Relaxed surfaces of SrLa3Li4V6O18 (P4/mmm)

Miller indices refer to the conventional cell with roughly a = 3.9 Å, c = 23.4 Å. A slab's termination, or an adsorbate's site, needn't be the most stable one. Unless it was free, the lattice is the bulk crystal's, which may come from another functional.

A (001) slab (6 La, 8 Li, 36 O, 2 Sr and 12 V atoms), relaxed in r2SCAN with the first 32 atoms held:
64
Lattice="3.8633 0 0 0 7.9156 0 0 0 36.618" pbc="T T F"
O 1.932 0 13.454
O 0 1.979 13.475
V 1.932 1.979 13.518
O 1.932 3.958 13.454
O 0 5.937 13.475
V 1.932 5.937 13.518
Li 1.932 0 15.458
Li 0 1.979 15.457
O 1.932 1.979 15.457
Li 1.932 3.958 15.458
Li 0 5.937 15.457
O 1.932 5.937 15.457
O 0 1.979 17.445
V 1.932 1.979 17.408
O 0 5.937 17.445
V 1.932 5.937 17.408
O 1.932 0 17.473
O 1.932 3.958 17.473
La 0 0 19.236
La 0 3.958 19.236
O 1.932 1.979 19.306
O 1.932 5.937 19.306
O 1.932 0 21.125
O 0 1.979 21.145
O 1.932 3.958 21.125
O 0 5.937 21.145
V 1.932 1.979 21.223
V 1.932 5.937 21.223
Sr 0 0 23.103
O 1.932 1.979 23.103
Sr 0 3.958 23.103
O 1.932 5.937 23.103
O 1.932 1.979 7.771
O 1.932 5.937 7.771
Li 0 1.979 7.885
Li 0 5.937 7.885
Li 1.932 0 7.964
Li 1.932 3.958 7.964
O 0 1.979 9.796
V 1.932 1.979 9.752
O 0 5.937 9.796
V 1.932 5.937 9.752
O 1.932 0 9.851
O 1.932 3.958 9.851
La 0 0 11.65
La 0 3.958 11.65
O 1.932 1.979 11.651
O 1.932 5.937 11.651
O 1.932 0 25.048
O 0 1.979 25.04
V 1.932 1.979 24.963
O 1.932 3.958 25.048
O 0 5.937 25.04
V 1.932 5.937 24.963
O 1.932 1.979 26.885
O 1.932 5.937 26.885
La 0 0 27.008
La 0 3.958 27.008
O 1.932 0 28.65
O 1.932 3.958 28.65
O 0 1.979 28.78
V 1.932 1.979 28.755
O 0 5.937 28.78
V 1.932 5.937 28.755

A (001) slab (6 La, 8 Li, 36 O, 2 Sr and 12 V atoms), relaxed in r2SCAN with the first 32 atoms held:
64
Lattice="3.8633 0 0 0 7.9156 0 0 0 36.6285" pbc="T T F"
Li 1.932 0 13.518
Li 0 1.979 13.517
O 1.932 1.979 13.517
Li 1.932 3.958 13.518
Li 0 5.937 13.517
O 1.932 5.937 13.517
O 1.932 0 15.532
O 0 1.979 15.504
V 1.932 1.979 15.467
O 1.932 3.958 15.532
O 0 5.937 15.504
V 1.932 5.937 15.467
La 0 0 17.296
La 0 3.958 17.296
O 1.932 1.979 17.366
O 1.932 5.937 17.366
O 1.932 0 19.184
O 0 1.979 19.204
O 1.932 3.958 19.184
O 0 5.937 19.204
V 1.932 1.979 19.283
V 1.932 5.937 19.283
Sr 0 0 21.163
O 1.932 1.979 21.163
Sr 0 3.958 21.163
O 1.932 5.937 21.163
V 1.932 1.979 23.043
V 1.932 5.937 23.043
O 1.932 0 23.141
O 0 1.979 23.121
O 1.932 3.958 23.141
O 0 5.937 23.121
O 0 1.979 7.846
O 0 5.937 7.846
V 1.932 1.979 7.871
V 1.932 5.937 7.871
O 1.932 0 7.979
O 1.932 3.958 7.979
La 0 0 9.658
O 1.932 1.979 9.724
La 0 3.958 9.658
O 1.932 5.937 9.724
O 1.932 0 11.55
O 0 1.979 11.551
V 1.932 1.979 11.6
O 1.932 3.958 11.55
O 0 5.937 11.551
V 1.932 5.937 11.6
La 0 0 25.02
O 1.932 1.979 24.953
La 0 3.958 25.02
O 1.932 5.937 24.953
O 1.932 0 26.772
O 0 1.979 26.832
O 1.932 3.958 26.772
O 0 5.937 26.832
V 1.932 1.979 26.874
V 1.932 5.937 26.874
Li 1.932 0 28.666
Li 1.932 3.958 28.666
Li 0 1.979 28.752
Li 0 5.937 28.752
O 1.932 1.979 28.86
O 1.932 5.937 28.86

A (102) slab (12 La, 16 Li, 72 O, 4 Sr and 24 V atoms, net moment 1.5 μB), relaxed in r2SCAN with the first 60 atoms held:
128
Lattice="3.8633 0 0 0 24.2555 0 0 0 30.6045" pbc="T T F"
O 0 1.378 12.2
V 1.932 1.452 12.175
La 0 7.53 12.17
O 0 13.621 12.16
V 1.932 13.581 12.174
Li 1.932 19.613 12.185
O 1.932 5.745 12.786
Li 0 11.748 12.807
O 1.932 11.748 12.807
O 1.932 17.718 12.839
O 1.932 23.895 12.8
Sr 0 3.875 13.432
V 1.932 9.904 13.444
La 0 16.003 13.432
O 0 22.136 13.408
V 1.932 22.101 13.42
O 0 9.869 13.456
O 1.932 14.287 14.024
O 1.932 2.005 14.077
O 1.932 8.11 14.063
Li 0 20.257 14.056
O 1.932 20.257 14.056
La 0 0.22 14.693
V 1.932 6.298 14.689
O 0 6.372 14.663
Li 1.932 12.393 14.678
O 0 18.384 14.703
V 1.932 18.424 14.689
O 1.932 4.521 15.302
O 1.932 10.488 15.335
O 1.932 16.648 15.302
O 1.932 22.808 15.269
O 0 2.67 15.941
V 1.932 2.744 15.916
La 0 8.821 15.911
O 0 14.913 15.902
V 1.932 14.872 15.915
Li 1.932 20.904 15.926
O 1.932 0.931 16.541
O 1.932 7.036 16.527
Li 0 13.04 16.548
O 1.932 13.039 16.548
O 1.932 19.01 16.58
O 0 23.428 17.149
Sr 0 5.166 17.173
O 0 11.161 17.197
V 1.932 11.196 17.185
La 0 17.294 17.173
V 1.932 23.393 17.161
O 1.932 3.296 17.818
O 1.932 9.401 17.804
O 1.932 15.578 17.765
Li 0 21.549 17.797
O 1.932 21.549 17.797
La 0 1.512 18.435
V 1.932 7.589 18.43
O 0 7.663 18.404
Li 1.932 13.684 18.419
O 0 19.676 18.444
V 1.932 19.716 18.43
O 1.932 1.772 7.905
O 1.932 7.642 8.042
O 0 12.608 8.163
Li 1.932 17.657 8.4
V 1.932 12.278 8.504
V 1.932 0.259 8.641
Li 0 10.203 8.588
O 0 0.1 8.695
La 0 6.312 8.673
O 1.932 4.66 9.035
O 1.932 10.481 8.956
O 1.932 16.013 9.04
O 1.932 22.633 9.156
Sr 0 2.654 9.455
V 1.932 8.624 9.628
O 0 20.75 9.597
O 0 8.572 9.674
V 1.932 20.854 9.672
La 0 14.751 9.809
O 1.932 18.841 9.837
Li 0 18.907 10.033
O 1.932 13.046 10.193
O 1.932 0.737 10.384
O 1.932 6.908 10.506
V 1.932 4.984 10.947
O 0 5.106 10.915
Li 1.932 11.057 10.923
O 0 17.113 10.871
V 1.932 17.124 10.902
La 0 23.13 10.868
O 1.932 3.246 11.518
O 1.932 21.425 11.512
O 1.932 9.263 11.552
O 1.932 15.376 11.63
O 1.932 5.77 19.003
O 1.932 17.941 18.976
O 1.932 11.86 19.075
O 1.932 24.101 19.056
V 1.932 4.038 19.631
La 0 10.214 19.624
O 0 3.956 19.668
O 0 16.197 19.71
V 1.932 16.223 19.694
Li 1.932 22.307 19.689
O 1.932 2.195 20.136
O 1.932 20.326 20.302
O 1.932 8.036 20.401
Li 0 14.383 20.502
O 1.932 14.436 20.686
Sr 0 6.37 20.777
V 1.932 12.456 20.91
O 0 0.539 20.96
V 1.932 0.452 21.044
O 0 12.497 21.012
La 0 18.609 21.075
O 1.932 10.52 21.296
O 1.932 4.537 21.55
O 1.932 17.16 21.486
O 1.932 22.917 21.65
La 0 2.798 21.93
Li 0 23.016 21.94
V 1.932 20.969 21.996
O 0 21.119 22.008
V 1.932 8.875 22.051
Li 1.932 15.552 22.171
O 0 8.568 22.323
O 1.932 1.506 22.577
O 1.932 19.529 22.844
